Relaxed structures: amorphous As26Se69S5

A learned potential made each cell by melting and quenching, and DFT then relaxed it at 0 K.

A cell of the glass, with its volume free (26 As, 5 S and 69 Se atoms), relaxed in r2SCAN+rVV10:
100
Lattice="14.3154 0 0 0 14.3154 0 0 0 14.3154" pbc="T T T"
Se 11.996 10.825 0.003
Se 0.293 13.806 0.043
As 5.408 8.849 0.125
Se 8.79 10.008 0.211
Se 1.328 10.212 0.327
Se 7.341 13.875 0.353
S 8.672 2.629 0.578
Se 9.468 0.593 0.672
Se 4.023 5.074 0.917
Se 10.539 6.31 1.128
Se 6.848 10.302 1.463
Se 3.158 10.748 1.69
Se 11.993 12.379 1.796
As 6.056 0.627 2.072
Se 1.265 14.289 2.14
Se 7.367 2.702 2.365
As 12.506 6.275 2.412
Se 2.467 4.311 2.513
Se 5.427 6.498 2.463
As 9.998 8.635 2.677
Se 9.813 12.216 2.686
Se 1.704 7.484 2.904
Se 12.358 8.569 3.202
Se 3.374 2.364 3.467
Se 13.724 0.12 3.571
As 2.111 9.733 3.679
As 9.398 5.229 3.758
Se 13.035 2.373 3.992
As 3.73 6.764 4.137
S 9.71 10.562 4.077
Se 7.065 14.02 4.07
Se 8.789 7.471 4.408
As 5.576 12.164 4.446
Se 11.701 5.174 4.473
Se 5.287 3.15 4.713
Se 4.166 9.096 4.767
S 3.927 13.682 4.901
Se 9.206 2.135 5.283
Se 2.079 12.556 5.315
Se 0.956 5.133 5.621
Se 12.835 10.899 5.726
Se 10.681 13.638 5.681
Se 8.441 4.301 5.856
Se 13.09 2.394 6.35
As 1.19 2.846 6.391
Se 6.07 6.627 6.462
Se 5.056 1.846 6.716
Se 12.543 7.651 6.668
Se 7.364 9.835 6.694
Se 6.385 11.949 6.719
As 12.862 13.121 6.704
Se 1.369 8.976 7.032
As 10.289 1.163 7.21
As 4.413 5.122 7.481
Se 1.74 12.543 7.633
As 13.458 9.622 7.712
As 5.603 8.567 7.839
As 1.28 5.832 7.916
Se 8.156 0.4 8.196
As 10.166 11.641 8.205
Se 5.93 3.39 8.282
As 13.091 6.013 8.374
Se 2.597 10.479 8.402
Se 1.498 3.511 8.686
S 12.07 12.712 8.788
Se 10.077 5.993 9.034
As 10.15 3.586 9.063
Se 4.052 6.35 9.496
Se 8.676 12.923 9.64
Se 7.076 8.291 9.758
Se 10.328 9.795 9.822
Se 12.389 3.087 9.907
Se 4.321 0.273 10.051
Se 4.594 12.261 10.056
As 6.402 6.062 10.301
Se 13.275 7.46 10.277
Se 8.793 3.144 10.998
Se 14.001 0.188 11.136
Se 9.283 6.58 11.222
As 11.786 1.16 11.257
Se 12.035 10.408 11.256
As 0.849 6.384 11.44
Se 4.236 3.43 11.547
Se 2.445 8.173 11.647
As 5.807 0.055 11.969
As 3.575 11.67 12.262
Se 9.899 4.667 12.412
Se 5.469 10.167 12.375
Se 8.688 11.503 12.633
As 11.027 12.183 12.609
Se 5.824 5.909 12.673
As 1.044 1.249 12.861
Se 5.857 2.301 12.866
Se 2.595 4.068 13.054
Se 13.972 3.126 13.387
S 4.201 13.523 13.379
Se 11.905 2.023 13.513
Se 0.053 6.843 13.69
Se 7.285 7.461 13.678
As 2.154 7.982 14.09

A cell of the glass, with its volume free (26 As, 5 S and 69 Se atoms), relaxed in r2SCAN+rVV10:
100
Lattice="14.2824 0 0 0 14.2824 0 0 0 14.2824" pbc="T T T"
S 10.845 11.725 0.031
Se 2.621 2.153 0.137
Se 14.006 13.215 0.085
As 4.217 5.489 0.219
Se 8.167 2.789 0.294
Se 11.644 4.758 0.502
Se 7.702 0.462 0.584
As 2.097 13.036 0.582
Se 14.037 7.637 0.727
Se 5.375 0.367 0.841
Se 1.764 10.778 1.348
Se 7.485 11.713 1.414
Se 3.183 7.324 1.507
As 5.032 8.822 1.469
Se 4.966 4.068 2.047
Se 0.891 4.533 2.075
As 13.088 5.946 2.147
As 6.989 5.401 2.183
Se 3.707 10.563 2.674
Se 10.836 2.564 2.93
S 8.801 12.669 2.882
Se 4.727 13.94 3.002
Se 14.179 1.001 3.081
As 12.892 12.492 3.205
Se 10.651 6.327 3.575
Se 6.373 6.894 3.897
As 0.612 9.361 3.89
Se 9.122 9.345 3.966
S 0.537 13.389 4.011
Se 12.634 10.196 4.102
Se 4.076 1.506 4.297
Se 1.207 4.11 4.361
As 12.272 1.526 4.572
Se 10.745 4.347 4.615
Se 7.39 4.114 4.75
As 8.756 11.531 4.855
Se 11.447 13.577 4.888
Se 14.093 7.278 4.972
Se 6.332 11.287 4.963
Se 7.737 1.773 5.168
Se 1.891 6.19 5.188
As 5.26 4.814 5.706
Se 1.028 10.787 5.832
As 8.421 8.302 5.999
As 5.646 1.055 6.091
Se 3.322 11.492 6.09
Se 6.221 9.358 6.322
Se 2.767 13.582 6.982
Se 13.824 1.307 7.2
Se 1.586 2.421 7.412
Se 5.038 2.946 7.405
Se 6.097 6.216 7.536
Se 9.694 9.814 7.475
Se 9.863 5.759 7.586
Se 13.197 5.023 7.705
Se 7.975 13.629 7.798
Se 10.338 2.316 7.972
Se 13.494 8.868 8.133
As 7.767 4.585 8.168
Se 13.018 12.03 8.292
Se 10.024 13.174 8.795
Se 3.277 8.48 8.869
As 0.626 10.656 8.887
As 6.348 12.134 8.906
As 11.236 4.334 8.959
As 0.58 3.885 9.093
Se 2.523 5.289 9.106
Se 13.627 14.14 9.084
Se 2.954 13.462 9.338
As 9.546 8.574 9.545
Se 5.178 14.104 9.711
As 10.567 0.942 9.953
As 1.658 7.275 10.263
Se 3.862 10.146 10.383
Se 7.702 5.367 10.512
As 12.785 8.562 10.467
Se 7.445 9.204 10.562
Se 10.922 10.078 10.767
Se 5.42 5.049 10.865
Se 7.527 11.516 10.905
Se 8.456 1.265 11.119
Se 0.158 10.082 11.269
Se 13.448 5.261 11.633
S 0.373 1.386 11.695
As 4.666 8.466 11.951
As 0.219 13.39 12.011
S 2.596 7.451 12.3
Se 3.792 1.775 12.361
Se 5.582 3.246 12.492
Se 2.535 12.754 12.486
Se 11.052 13.221 12.622
As 9.648 2.593 12.712
As 11.516 6.113 12.856
Se 0.861 4.518 13.045
Se 11.251 0.99 13.728
As 0.254 2.269 13.738
Se 4.785 10.125 13.675
Se 12.131 8.241 13.817
Se 6.354 6.555 14.241
Se 9.045 10.552 14.251

A cell of the glass, with its volume free (26 As, 5 S and 69 Se atoms), relaxed in r2SCAN+rVV10:
100
Lattice="14.5905 0 0 0 14.5905 0 0 0 14.5905" pbc="T T T"
As 10.214 5.033 0.119
Se 11.737 3.168 0.19
Se 4.964 11.568 0.397
Se 0.024 6.184 0.55
As 7.187 10.959 1.195
Se 12.538 13.153 1.166
Se 11.032 8.291 1.393
As 3.298 10.526 1.811
Se 3.319 6.408 1.892
Se 10.589 12.032 1.916
Se 2.093 12.609 1.928
Se 4.248 0.867 1.986
Se 4.134 3.326 2.001
Se 7.763 0.143 2.205
As 10.58 2.457 2.234
Se 9.234 4.47 2.278
As 1.052 6.066 2.749
As 6.371 7.685 2.793
As 11.73 10.022 2.876
Se 0.401 8.372 3.091
Se 13.624 13.938 3.102
As 0.228 11.851 3.31
Se 6.797 9.968 3.355
As 5.829 0.52 3.719
Se 12.476 2.849 3.654
Se 5.61 3.878 3.673
As 9.632 14.55 3.705
Se 4.19 7.492 3.825
Se 4.906 12.925 4.049
Se 9.717 7.158 4.066
Se 7.505 6.895 4.778
Se 10.528 9.261 4.837
Se 8.69 12.634 4.885
Se 9.092 2.019 4.953
Se 14.467 8.505 5.387
As 2.908 10.638 5.496
Se 1.149 12.262 5.507
Se 4.609 3.24 5.737
As 11.356 2.442 5.783
S 1.119 4.261 5.874
Se 11.977 12.036 6.168
As 5.961 12.315 6.153
Se 11.007 4.774 6.273
Se 13.928 0.259 6.407
Se 3.152 4.953 6.365
Se 1.889 8.643 6.557
As 9.89 13.082 6.948
S 6.186 14.417 6.976
Se 3.879 11.683 7.403
S 1.018 1.214 7.518
Se 0.365 3.296 7.714
As 13.479 12.942 7.81
Se 8.233 6.003 7.931
Se 6.339 9.093 7.909
Se 9.588 10.962 8.048
As 11.691 4.633 8.558
Se 12.73 6.801 8.553
Se 7.365 10.918 8.926
S 4.989 6.203 9.183
As 5.818 13.896 9.162
Se 4.793 1.468 9.391
Se 8.875 2.722 9.368
Se 11.741 13.741 9.372
Se 12.344 1.458 9.548
As 6.927 7.345 9.475
Se 2.748 9.116 9.642
Se 8.199 14.174 9.643
As 9.475 5.039 9.709
Se 1.657 5.844 9.885
As 3.523 7.112 10.718
Se 10.554 2.082 10.895
Se 2.576 3.846 10.854
Se 12.96 6.873 10.881
Se 13.29 11.836 11.097
Se 10.358 9.578 11.164
Se 3.932 10.554 11.154
Se 4.058 1.278 11.617
Se 10.731 7.331 11.55
As 8.376 12.894 11.707
Se 5.828 9.372 11.772
Se 14.489 10.06 12.103
Se 6.033 13.04 12.244
Se 7.545 5.706 12.282
As 0.809 3.598 12.527
Se 2.164 12.96 12.594
S 11.84 12.392 12.693
Se 0.493 0.008 12.865
Se 5.804 2.171 12.87
Se 8.643 3.892 13.254
As 10.716 10.535 13.379
Se 8.969 14.507 13.42
Se 5.609 6.042 13.681
Se 1.783 5.422 13.772
As 6.594 0.082 13.946
As 0.767 11.435 13.932
Se 1.501 1.833 14.029
As 5.426 8.405 14.009
Se 12.494 9.143 14.27
Se 7.709 8.914 14.55
Se 2.036 9.51 14.573

A cell of the glass, with its volume free (26 As, 5 S and 69 Se atoms), relaxed in r2SCAN+rVV10:
100
Lattice="14.4227 0 0 0 14.4227 0 0 0 14.4227" pbc="T T T"
Se 0.731 14.041 0.12
As 7.106 2.075 0.409
Se 5.876 4.227 0.509
Se 11.13 5.874 0.518
As 8.067 5.377 0.612
Se 9.204 3.246 0.71
Se 9.135 9.15 0.721
S 4.342 0.548 0.75
As 4.465 7.969 0.794
Se 14.005 2.964 1.028
Se 0.154 10.848 1.062
As 10.519 11.108 1.185
As 1.979 12.4 1.427
As 1.189 8.735 1.629
As 1.281 1.341 1.761
Se 2.998 4.744 1.761
As 11.675 7.651 2.065
As 5.659 13.707 2.107
Se 6.31 7.665 2.345
Se 3.347 9.525 2.291
Se 7.224 1.108 2.597
S 9.094 12.169 2.583
Se 13.512 6.37 3.013
As 4.796 4.413 3.335
Se 10.647 13.512 3.447
Se 0.156 0.054 3.483
Se 1.428 4.167 3.477
Se 9.897 6.9 3.527
Se 0.313 8.196 3.827
Se 4.082 13.909 3.959
Se 5.034 6.732 4.083
Se 9.536 8.907 4.69
Se 12.757 10.799 4.669
Se 12.465 2.35 5.063
Se 3.095 4.191 5.167
As 1.362 0.965 5.343
Se 9.722 4.039 5.43
Se 7.677 5.078 5.413
Se 11.255 12.538 5.45
Se 3.423 10.117 5.575
S 0.047 2.854 5.728
As 5.725 14.213 5.716
Se 5.974 2.128 5.856
Se 5.749 10.293 6.186
Se 9.366 2.023 6.731
Se 12.736 9.633 6.653
Se 10.524 8.521 6.776
Se 0.16 13.863 6.791
Se 13.464 5.935 7.037
As 11.625 1.348 7.13
As 2.25 7.447 7.11
Se 7.874 6.733 7.203
Se 2.089 10.972 7.251
Se 4.565 6.994 7.741
Se 4.295 14.057 7.674
Se 3.951 3.393 8.038
Se 1.091 5.549 8.145
As 5.103 9.33 8.306
As 5.516 1.574 8.528
As 8.476 11.064 8.511
Se 12.813 2.813 8.689
As 1.093 0.266 8.848
Se 8.87 5.46 8.845
Se 1.626 9.111 8.752
Se 12.104 6.084 8.966
Se 13.535 11.575 9.088
Se 7.313 9.083 9.354
Se 11.923 8.305 9.569
Se 11.486 12.709 9.621
Se 6.834 4.499 9.705
Se 7.46 12.921 9.696
Se 13.439 0.938 9.931
Se 3.596 4.472 10.124
Se 10.247 10.755 10.165
Se 0.842 12.67 10.239
As 2.677 2.409 10.934
Se 4.737 1.208 10.953
Se 10.236 1.334 11.043
Se 4.537 11.322 11.012
Se 10.041 3.658 11.257
S 1.742 7.166 11.619
As 4.506 9.011 11.738
As 6.851 11.63 11.663
As 7.705 3.791 11.843
Se 13.795 4.713 12.055
Se 2.256 9.136 12.586
Se 8.023 6.013 12.669
As 11.364 6.986 12.786
Se 11.577 0.824 12.898
Se 9.847 8.942 12.922
As 0.158 2.671 13.12
Se 6.492 13.405 13.233
Se 2.545 3.066 13.26
As 4.061 13.656 13.3
As 0.547 6.363 13.37
Se 13.336 8.215 13.367
Se 9.924 12.203 13.509
Se 5.911 9.194 13.727
S 3.526 11.694 14.344
Se 10.023 14.388 14.409

A cell of the glass, with its volume free (26 As, 5 S and 69 Se atoms), relaxed in r2SCAN+rVV10:
100
Lattice="14.3353 0 0 0 14.3353 0 0 0 14.3353" pbc="T T T"
As 12.024 10.834 0.201
Se 5.559 6.864 0.336
Se 7.702 3.456 0.658
S 0.746 9.478 0.842
As 5.536 2.373 0.908
Se 1.645 4.807 0.883
Se 7.125 11.919 0.968
Se 13.745 1.688 1.06
Se 12.387 7.724 1.078
Se 10.425 6.417 1.214
Se 2.556 8.402 1.693
As 6.231 9.782 1.655
Se 3.472 12.337 1.676
Se 11.441 4.436 1.913
Se 10.425 10.812 2.013
As 1.357 2.7 2.1
As 5.622 13.351 2.194
Se 4.561 4.025 2.349
Se 0.161 12.665 2.553
Se 8.433 0.776 2.799
Se 13.453 0.357 2.983
As 8.299 3.229 2.974
As 1.067 5.899 2.953
Se 12.941 8.271 3.283
S 7.587 9.174 3.366
As 11.991 10.491 3.808
As 2.339 12.614 3.79
Se 0.298 3.801 3.971
Se 6.09 3.467 4.068
Se 2.828 0.613 4.17
As 11.648 4.927 4.307
Se 3.143 6.175 4.272
Se 9.481 6.084 4.438
Se 5.613 12.512 4.506
Se 11.257 2.595 4.801
Se 10.822 13.348 4.879
Se 6.068 9.297 4.952
Se 7.894 12.344 4.986
As 8.74 0.253 5.11
Se 1.285 9.267 5.261
Se 10.281 9.892 5.535
S 6.033 7.095 5.585
Se 1.733 7.024 5.927
Se 0.47 12.213 6.428
As 3.066 0.511 6.591
Se 8.023 3.398 6.617
Se 11.155 8.002 6.558
As 8.891 5.715 6.743
Se 1.535 2.39 6.834
Se 5.226 1.546 6.888
As 10.276 2.64 7.018
Se 4.096 11.109 7.131
As 11.547 12.848 7.128
As 1.77 10.401 7.347
Se 12.867 0.516 7.386
As 5.056 7.482 7.586
Se 10.932 4.839 7.774
Se 4.734 5.058 7.854
Se 9.586 13.539 8.412
As 0.356 13.686 8.366
Se 6.001 0.111 8.581
Se 11.932 8.826 8.696
Se 7.099 7.841 8.815
Se 13.517 7.108 9.083
Se 1.593 2.292 9.205
Se 6.958 11.39 9.358
As 4.537 11.409 9.513
Se 1.54 4.632 9.719
Se 1.165 8.111 9.838
As 7.54 4.632 10.02
Se 13.675 12.27 10.054
Se 5.119 4.99 10.153
Se 10.97 2.092 10.259
As 10.982 13.996 10.309
S 4.141 9.315 10.363
Se 1.639 11.692 10.378
As 5.425 1.514 10.533
Se 9.895 7.273 10.667
As 6.09 8.298 10.965
Se 7.567 2.449 11.123
Se 2.124 13.886 11.259
Se 7.283 10.358 11.423
Se 9.147 13.432 11.783
Se 0.632 4.496 11.864
Se 12.6 4.749 11.918
Se 8.364 5.82 11.96
As 0.797 7.902 12.246
Se 11.388 8.008 12.237
Se 5.844 14.105 12.178
Se 11.648 2.693 12.458
S 2.813 6.914 12.684
Se 10.538 10.258 12.745
As 3.682 13.606 13.035
Se 1.265 10.171 13.133
Se 4.462 3.04 13.185
Se 2.722 1.526 13.518
Se 10.128 14.21 13.786
As 3.854 8.441 13.942
Se 12.213 13.193 13.87
Se 7.294 8.44 14.269

A cell of the glass, with its volume free (26 As, 5 S and 69 Se atoms), relaxed in r2SCAN+rVV10:
100
Lattice="14.3885 0 0 0 14.3885 0 0 0 14.3885" pbc="T T T"
As 3.24 14.115 0.131
Se 6.26 2.524 0.524
As 7.073 11.017 0.489
S 4.223 9.174 0.583
Se 0.923 6.407 0.781
As 0.126 13.329 1.241
Se 13.208 7.464 1.256
Se 9.107 11.988 1.34
As 3.659 11.038 1.736
Se 5.634 12.53 1.672
As 8.087 1.502 1.794
Se 12.575 0.263 1.862
Se 9.784 3.223 2.208
Se 4.1 7.708 2.242
Se 6.115 6.546 2.334
Se 0.953 2.761 2.354
Se 14.357 9.149 2.39
Se 3.273 3.042 2.544
Se 9.645 7.584 2.713
Se 1.72 13.712 3.062
Se 11.802 12.881 3.27
As 9.09 10.915 3.52
Se 14.103 4.374 3.55
As 8.394 4.583 3.62
Se 6.87 9.956 3.613
As 9.899 14.326 3.864
As 7.573 7.687 3.991
Se 0.931 11.65 4.023
Se 4.046 1.771 4.404
S 7.323 2.793 4.483
As 11.07 6.927 4.572
Se 14.336 8.479 4.648
Se 8.563 12.742 5.049
As 5.331 3.7 5.145
Se 1.5 6.683 5.059
As 13.974 2.959 5.479
Se 9.805 5.064 5.509
Se 10.827 1.163 5.705
Se 5.01 12.493 5.715
As 12.925 14.233 5.703
Se 5.079 7.377 5.794
Se 10.418 8.872 5.93
S 1.555 11.758 6.105
Se 3.51 10.739 6.267
Se 1.719 3.344 6.595
Se 12.292 12.114 6.696
Se 12.789 4.565 6.845
Se 2.912 7.214 6.836
Se 4.298 14.161 7.19
Se 6.275 8.59 7.404
As 7.086 1.42 7.46
Se 5.652 3.376 7.5
S 13.69 0.633 7.708
Se 13.509 8.555 7.801
As 0.523 4.957 7.934
S 7.715 7.054 8.024
As 11.154 8.107 8.096
As 12.916 13.178 8.778
Se 10.028 0.392 8.93
Se 8.753 2.384 8.903
Se 5.854 14.335 8.937
Se 0.537 11.831 9.12
Se 10.654 10.073 9.401
Se 1.977 0.809 9.549
Se 3.181 9.825 9.588
Se 7.028 6.025 9.845
As 14.361 7.575 9.824
Se 14.302 3.878 10.033
Se 12.814 5.716 10.193
Se 4.087 3.445 10.486
Se 3.813 11.871 10.469
Se 6.504 9.4 10.721
As 1.667 13.115 10.788
Se 2.756 6.452 10.854
Se 7.874 11.265 11.141
Se 9.827 14.032 11.168
As 8.104 7.689 11.281
As 11.289 8.592 11.312
As 2.573 1.942 11.594
Se 13.631 8.988 11.644
Se 2.727 8.659 11.678
Se 8.176 3.892 12.081
Se 12.948 12.314 12.094
Se 11.929 0.04 12.198
As 4.281 5.157 12.209
Se 4.19 0.286 12.346
Se 11.53 3.805 12.839
As 7.38 1.756 12.914
Se 6.763 12.365 12.885
As 0.536 5.099 13.223
Se 10.489 9.846 13.24
Se 10.697 5.908 13.529
Se 7.247 7.196 13.47
Se 2.739 4.283 13.901
Se 12.393 11.012 13.959
Se 0.971 0.602 14.129
As 8.428 5.173 14.114
Se 2.602 11.81 14.098
Se 9.232 0.833 14.171
Se 13.373 3.425 14.211
